Relaxed point defects in NbTeSeI2 (C2/m)

Each is one defect in a periodic cell, named by the atoms that it adds and removes. Nearby atoms may have rearranged, and its site needn't be the most stable one. Unless it was free, the lattice is the bulk crystal's, which may come from another functional.

One interstitial H atom (HI20Nb10Se10Te10, charge +1), loosely relaxed in r2SCAN+rVV10:
51
Lattice="7.7392 6.1591 7.1669 7.7392 -6.1591 7.1669 10.2262 0 -7.1631" pbc="T T T"
H 9.544 -0.002 -6.501
Te 10.593 0.02 -4.601
Te 7.018 -0.009 -2.421
Te 14.228 -0.011 -2.423
I 13.065 -3.606 -1.676
I 13.072 3.611 -1.672
Se 5.168 -0.002 -0.778
Se 12.364 -0.004 -0.787
Nb 17.929 -4.582 -0.001
Nb 7.194 -1.497 0.002
Nb 14.378 -1.501 0.004
Nb 7.193 1.495 -0.004
Nb 14.375 1.497 -0.003
Nb 17.932 4.581 0.005
Se 1.977 0 0.681
Se 9.219 0.002 0.779
Se 16.402 0.003 0.782
I 15.68 -3.679 1.639
I 8.501 -3.633 1.648
I 12.096 -2.539 1.645
I 19.261 -2.533 1.633
I 12.105 2.54 1.644
I 19.262 2.529 1.628
I 8.502 3.629 1.65
I 15.674 3.672 1.636
Te 7.364 0.009 2.418
Te 14.547 0.008 2.419
Te 11.188 -0.012 4.737
Te 18.358 -0.009 4.732
I 10.038 -3.625 5.506
I 17.22 -3.629 5.498
I 6.461 -2.513 5.5
I 13.618 -2.537 5.523
I 6.462 2.519 5.5
I 13.615 2.538 5.517
I 10.037 3.627 5.511
I 17.215 3.626 5.5
Se 23.598 -0.007 6.129
Se 9.325 -0.007 6.367
Se 16.503 -0.006 6.373
Nb 11.354 -1.492 7.166
Nb 18.53 -1.498 7.155
Nb 11.348 1.49 7.158
Nb 18.524 1.496 7.15
Se 20.555 0.004 7.915
Se 13.363 0.004 7.979
I 12.631 -3.633 8.82
I 12.626 3.628 8.822
Te 11.479 0.011 9.589
Te 18.714 0.008 9.57
Te 15.443 -0.009 11.958

One interstitial H atom (HI20Nb10Se10Te10, charge -1), relaxed in r2SCAN+rVV10:
51
Lattice="7.7392 6.1591 7.1669 7.7392 -6.1591 7.1669 10.2262 0 -7.1631" pbc="T T T"
Te 10.392 0.001 -4.847
Te 7.041 -0.011 -2.449
Te 14.119 -0.007 -2.438
I 13.022 -3.603 -1.666
I 13.027 3.594 -1.655
Se 5.155 -0.006 -0.845
Se 12.303 -0.001 -0.756
Nb 7.173 -1.494 -0.021
Nb 14.344 -1.497 -0.02
Nb 7.169 1.487 -0.022
Nb 14.346 1.489 -0.017
Se 1.989 -0.002 0.633
Se 16.382 -0.006 0.723
Se 9.183 -0.001 0.8
I 15.676 -3.588 1.621
I 19.233 -2.535 1.571
I 19.235 2.532 1.569
I 15.68 3.58 1.633
I 8.45 -3.595 1.657
I 12.085 -2.533 1.669
I 12.082 2.531 1.669
I 8.451 3.59 1.656
Te 7.294 0.003 2.403
Te 14.563 0.001 2.402
Te 11.161 -0.009 4.689
Te 18.326 -0.008 4.796
I 10.008 -3.59 5.442
I 6.374 -2.533 5.449
I 6.374 2.521 5.448
I 10.007 3.58 5.445
I 17.208 -3.628 5.536
I 13.616 -2.537 5.494
I 13.617 2.527 5.49
I 17.211 3.62 5.538
Se 9.285 -0.004 6.305
Se 23.595 -0.009 6.41
Se 16.482 -0.004 6.455
Nb 7.679 -4.693 7.047
Nb 7.682 4.684 7.048
Nb 11.301 -1.493 7.114
Nb 11.299 1.488 7.113
Nb 18.523 -1.476 7.23
Nb 18.52 1.47 7.231
Se 13.324 -0.001 7.916
Se 20.567 0 7.911
I 12.588 -3.638 8.761
I 12.589 3.634 8.764
Te 11.455 0.003 9.539
Te 18.655 0.001 9.698
H 16.955 -0.003 10.75
Te 15.281 -0.011 11.747

One interstitial H atom (HI20Nb10Se10Te10, atomic moments summing to 0.9 μB), loosely relaxed in r2SCAN+rVV10:
51
Lattice="7.7392 6.1591 7.1669 7.7392 -6.1591 7.1669 10.2262 0 -7.1631" pbc="T T T"
Te 10.409 0.002 -4.879
Te 7.026 -0.01 -2.45
Te 14.117 -0.006 -2.46
I 13.034 -3.613 -1.673
I 13.038 3.603 -1.665
Se 5.151 -0.007 -0.838
Se 12.296 0 -0.783
Nb 7.175 -1.494 -0.021
Nb 14.331 -1.492 -0.031
Nb 7.172 1.485 -0.022
Nb 14.33 1.487 -0.029
Se 1.962 -0.009 0.55
Se 16.37 -0.004 0.725
Se 9.191 -0.003 0.791
I 15.667 -3.579 1.61
I 12.083 -2.537 1.648
I 19.219 -2.534 1.58
I 12.077 2.531 1.648
I 19.22 2.528 1.577
I 15.669 3.577 1.618
I 8.462 -3.602 1.653
I 8.452 3.601 1.651
Te 7.312 0.003 2.4
Te 14.535 0.001 2.39
Te 11.171 -0.006 4.714
Te 18.313 -0.009 4.775
I 10.012 -3.59 5.431
I 6.397 -2.509 5.447
I 6.394 2.498 5.446
I 10.01 3.58 5.43
I 17.206 -3.624 5.525
I 13.618 -2.533 5.511
I 13.619 2.521 5.509
I 17.208 3.612 5.527
Se 9.288 -0.005 6.324
Se 16.471 -0.001 6.434
Se 23.632 -0.003 6.524
Nb 7.683 -4.601 7.039
Nb 7.683 4.593 7.039
Nb 11.309 -1.496 7.13
Nb 11.306 1.49 7.13
Nb 18.511 -1.476 7.209
Nb 18.512 1.47 7.207
Se 13.322 -0.002 7.949
Se 20.556 -0.003 7.905
I 12.577 -3.644 8.768
I 12.583 3.637 8.774
Te 11.449 0.002 9.567
Te 18.698 0.004 9.674
H 16.951 -0.007 10.898
Te 15.3 -0.01 11.762
